Relaxed structures from a DFT study of CH2CNH adsorbed on Si-terminated NiSi2(111)

They can include metastable forms and reference structures, such as a clean host or a free molecule. Learned potentials proposed many of the starting structures, and made any amorphous part.

A slab (C2H3NNi36Si72), relaxed in rev-vdW-DF2 with the first 54 atoms held:
114
Lattice="11.5344 0 0 -5.7672 9.9891 0 0 0 27.5" pbc="T T F"
Si 0 2.22 6
Si 3.845 2.22 6
Si 7.69 2.22 6
Si -1.922 5.55 6
Si 1.922 5.55 6
Si 5.767 5.55 6
Si -3.845 8.879 6
Si 0 8.879 6
Si 3.845 8.879 6
Ni 1.922 1.11 6.785
Ni 5.767 1.11 6.785
Ni 9.612 1.11 6.785
Ni 0 4.44 6.785
Ni 3.845 4.44 6.785
Ni 7.69 4.44 6.785
Ni -1.922 7.769 6.785
Ni 1.922 7.769 6.785
Ni 5.767 7.769 6.785
Si 0 0 7.57
Si 3.845 0 7.57
Si 7.69 0 7.57
Si -1.922 3.33 7.57
Si 1.922 3.33 7.57
Si 5.767 3.33 7.57
Si -3.845 6.659 7.57
Si 0 6.659 7.57
Si 3.845 6.659 7.57
Si 1.922 1.11 9.139
Si 5.767 1.11 9.139
Si 9.612 1.11 9.139
Si 0 4.44 9.139
Si 3.845 4.44 9.139
Si 7.69 4.44 9.139
Si -1.922 7.769 9.139
Si 1.922 7.769 9.139
Si 5.767 7.769 9.139
Ni 0 0 9.924
Ni 3.845 0 9.924
Ni 7.69 0 9.924
Ni -1.922 3.33 9.924
Ni 1.922 3.33 9.924
Ni 5.767 3.33 9.924
Ni -3.845 6.659 9.924
Ni 0 6.659 9.924
Ni 3.845 6.659 9.924
Si 0 2.22 10.709
Si 3.845 2.22 10.709
Si 7.69 2.22 10.709
Si -1.922 5.55 10.709
Si 1.922 5.55 10.709
Si 5.767 5.55 10.709
Si -3.845 8.879 10.709
Si 0 8.879 10.709
Si 3.845 8.879 10.709
Si -1.901 3.297 12.267
Si 1.954 3.311 12.275
Si 5.803 3.314 12.274
Si -3.819 6.642 12.273
Si 0.037 6.642 12.281
Si 3.878 6.642 12.276
Si -5.757 9.97 12.267
Si -1.889 9.979 12.278
Si 1.957 9.974 12.285
Ni -1.895 5.499 13.038
Ni -3.841 8.877 13.036
Ni 0.022 2.195 13.05
Ni 3.885 2.211 13.057
Ni 7.718 2.205 13.087
Ni 1.963 5.528 13.051
Ni 5.806 5.533 13.064
Ni 0.046 8.872 13.067
Ni 3.876 8.851 13.094
Si -1.901 7.745 13.718
Si 1.954 1.099 13.824
Si 0.04 4.414 13.826
Si 5.799 1.094 13.881
Si 9.642 1.087 13.875
Si 3.889 4.427 13.86
Si 7.722 4.422 13.885
Si 1.951 7.739 13.885
Si 5.807 7.747 13.888
Si 0.045 2.184 15.43
Si 3.908 2.226 15.443
Si -1.862 5.51 15.405
Si 2.016 5.502 15.436
Si -3.806 8.876 15.408
Si 7.748 2.213 15.481
Si 5.828 5.523 15.452
Si 3.913 8.837 15.491
Si 0.078 8.87 15.477
Ni -1.872 7.758 15.938
Ni 1.982 1.107 16.108
Ni 0.078 4.404 16.112
Ni 5.817 1.101 16.196
Ni 9.66 1.076 16.181
Ni 3.922 4.422 16.172
Ni 7.774 4.462 16.214
Ni 1.971 7.71 16.201
Ni 5.876 7.731 16.212
Si -1.839 3.318 16.911
Si 1.979 3.306 16.888
Si 5.838 3.322 16.911
Si -0.017 6.599 16.887
Si 3.917 6.636 16.918
Si -5.689 9.976 16.922
Si -1.901 9.95 16.908
Si 1.967 9.952 16.936
Si -3.682 6.681 17.042
C -2.166 7.567 17.952
N -1.028 6.82 18.334
C -2.33 8.945 18.539
H -3.367 9.214 18.795
H -0.719 6.877 19.309
H -1.673 9.135 19.402

A slab (C2H3NNi36Si72), relaxed in rev-vdW-DF2 with the first 54 atoms held:
114
Lattice="11.5344 0 0 -5.7672 9.9891 0 0 0 27.5" pbc="T T F"
Si 0 2.22 6
Si 3.845 2.22 6
Si 7.69 2.22 6
Si -1.922 5.55 6
Si 1.922 5.55 6
Si 5.767 5.55 6
Si -3.845 8.879 6
Si 0 8.879 6
Si 3.845 8.879 6
Ni 1.922 1.11 6.785
Ni 5.767 1.11 6.785
Ni 9.612 1.11 6.785
Ni 0 4.44 6.785
Ni 3.845 4.44 6.785
Ni 7.69 4.44 6.785
Ni -1.922 7.769 6.785
Ni 1.922 7.769 6.785
Ni 5.767 7.769 6.785
Si 0 0 7.57
Si 3.845 0 7.57
Si 7.69 0 7.57
Si -1.922 3.33 7.57
Si 1.922 3.33 7.57
Si 5.767 3.33 7.57
Si -3.845 6.659 7.57
Si 0 6.659 7.57
Si 3.845 6.659 7.57
Si 1.922 1.11 9.139
Si 5.767 1.11 9.139
Si 9.612 1.11 9.139
Si 0 4.44 9.139
Si 3.845 4.44 9.139
Si 7.69 4.44 9.139
Si -1.922 7.769 9.139
Si 1.922 7.769 9.139
Si 5.767 7.769 9.139
Ni 0 0 9.924
Ni 3.845 0 9.924
Ni 7.69 0 9.924
Ni -1.922 3.33 9.924
Ni 1.922 3.33 9.924
Ni 5.767 3.33 9.924
Ni -3.845 6.659 9.924
Ni 0 6.659 9.924
Ni 3.845 6.659 9.924
Si 0 2.22 10.709
Si 3.845 2.22 10.709
Si 7.69 2.22 10.709
Si -1.922 5.55 10.709
Si 1.922 5.55 10.709
Si 5.767 5.55 10.709
Si -3.845 8.879 10.709
Si 0 8.879 10.709
Si 3.845 8.879 10.709
Si -1.891 3.31 12.273
Si 1.964 3.297 12.266
Si 5.796 3.315 12.274
Si -3.819 6.642 12.276
Si 0.025 6.644 12.281
Si 3.881 6.64 12.272
Si -5.715 9.97 12.268
Si -1.895 9.974 12.283
Si 1.952 9.977 12.278
Ni 0.046 2.195 13.049
Ni -1.898 5.527 13.049
Ni 1.959 5.5 13.038
Ni 3.909 8.874 13.037
Ni 3.885 2.206 13.087
Ni 7.72 2.208 13.057
Ni 5.794 5.532 13.064
Ni -3.809 8.851 13.093
Ni 0.021 8.872 13.068
Si 1.97 7.745 13.717
Si 9.654 1.097 13.827
Si 0.03 4.412 13.827
Si 1.965 1.086 13.874
Si 5.809 1.094 13.882
Si 3.883 4.423 13.882
Si 7.718 4.425 13.857
Si -1.879 7.738 13.887
Si 5.801 7.745 13.886
Si 0.064 2.18 15.428
Si 7.736 2.222 15.443
Si -1.907 5.5 15.432
Si 1.973 5.507 15.405
Si 3.917 8.872 15.408
Si 3.896 2.211 15.482
Si 5.814 5.521 15.454
Si -3.806 8.835 15.49
Si 0.033 8.867 15.478
Ni 1.98 7.755 15.937
Ni 9.664 1.103 16.111
Ni 0.032 4.401 16.112
Ni 1.986 1.073 16.18
Ni 5.829 1.098 16.197
Ni 7.723 4.419 16.168
Ni 3.872 4.459 16.212
Ni -1.861 7.708 16.202
Ni 5.769 7.729 16.211
Si -1.873 3.305 16.883
Si 1.947 3.315 16.91
Si 5.803 3.318 16.914
Si -3.808 6.632 16.917
Si 0.122 6.598 16.884
Si -1.858 9.949 16.938
Si 2.01 9.947 16.908
Si -5.737 9.975 16.921
Si 3.787 6.682 17.033
C 2.272 7.564 17.953
N 1.132 6.819 18.334
C 2.434 8.941 18.541
H 3.471 9.211 18.796
H 0.815 6.887 19.306
H 1.777 9.132 19.404

A slab (C2H3NNi36Si72), relaxed in rev-vdW-DF2 with the first 54 atoms held:
114
Lattice="11.5344 0 0 -5.7672 9.9891 0 0 0 27.5" pbc="T T F"
Si 0 2.22 6
Si 3.845 2.22 6
Si 7.69 2.22 6
Si -1.922 5.55 6
Si 1.922 5.55 6
Si 5.767 5.55 6
Si -3.845 8.879 6
Si 0 8.879 6
Si 3.845 8.879 6
Ni 1.922 1.11 6.785
Ni 5.767 1.11 6.785
Ni 9.612 1.11 6.785
Ni 0 4.44 6.785
Ni 3.845 4.44 6.785
Ni 7.69 4.44 6.785
Ni -1.922 7.769 6.785
Ni 1.922 7.769 6.785
Ni 5.767 7.769 6.785
Si 0 0 7.57
Si 3.845 0 7.57
Si 7.69 0 7.57
Si -1.922 3.33 7.57
Si 1.922 3.33 7.57
Si 5.767 3.33 7.57
Si -3.845 6.659 7.57
Si 0 6.659 7.57
Si 3.845 6.659 7.57
Si 1.922 1.11 9.139
Si 5.767 1.11 9.139
Si 9.612 1.11 9.139
Si 0 4.44 9.139
Si 3.845 4.44 9.139
Si 7.69 4.44 9.139
Si -1.922 7.769 9.139
Si 1.922 7.769 9.139
Si 5.767 7.769 9.139
Ni 0 0 9.924
Ni 3.845 0 9.924
Ni 7.69 0 9.924
Ni -1.922 3.33 9.924
Ni 1.922 3.33 9.924
Ni 5.767 3.33 9.924
Ni -3.845 6.659 9.924
Ni 0 6.659 9.924
Ni 3.845 6.659 9.924
Si 0 2.22 10.709
Si 3.845 2.22 10.709
Si 7.69 2.22 10.709
Si -1.922 5.55 10.709
Si 1.922 5.55 10.709
Si 5.767 5.55 10.709
Si -3.845 8.879 10.709
Si 0 8.879 10.709
Si 3.845 8.879 10.709
Si -1.889 3.314 12.278
Si 1.95 3.307 12.279
Si 5.804 3.314 12.271
Si -3.813 6.646 12.273
Si 0.03 6.641 12.276
Si 3.873 6.636 12.274
Si -5.741 9.967 12.274
Si -1.887 9.97 12.271
Si 1.961 9.97 12.269
Ni 3.886 2.199 13.045
Ni 0.041 8.863 13.049
Ni 0.027 2.192 13.068
Ni 7.728 2.202 13.06
Ni -1.894 5.534 13.067
Ni 1.949 5.526 13.073
Ni 5.806 5.535 13.064
Ni 3.876 8.849 13.069
Ni -3.813 8.867 13.061
Si 5.811 1.09 13.843
Si 0.023 4.413 13.847
Si 3.885 4.418 13.838
Si -1.886 7.756 13.839
Si 1.961 1.095 13.851
Si 9.643 1.08 13.857
Si 7.727 4.419 13.861
Si 1.955 7.745 13.863
Si 5.803 7.75 13.861
Si 3.953 2.159 15.415
Si 7.767 2.201 15.437
Si 1.98 5.517 15.449
Si 5.822 5.525 15.45
Si -3.8 8.856 15.443
Si 0.059 8.9 15.42
Si 0.042 2.175 15.453
Si -1.878 5.54 15.455
Si 3.889 8.831 15.455
Ni 0.031 4.403 16.14
Ni 3.903 4.388 16.136
Ni -1.863 7.782 16.128
Ni 1.999 1.088 16.155
Ni 5.859 1.098 16.163
Ni 9.675 1.06 16.164
Ni 7.75 4.424 16.168
Ni 1.954 7.722 16.177
Ni 5.813 7.736 16.169
Si 2.023 3.269 16.863
Si 5.817 3.312 16.889
Si 3.893 6.614 16.924
Si -3.778 6.656 16.913
Si 0.022 6.688 16.929
Si 1.98 9.939 16.892
Si -5.691 9.958 16.91
Si -1.851 9.978 16.905
Si 9.624 3.261 16.981
C 0.293 4.561 18.055
N 1.357 3.861 18.453
C -0.207 5.774 18.686
H -1.301 5.803 18.798
H 1.801 4.021 19.366
H 0.312 6.138 19.587
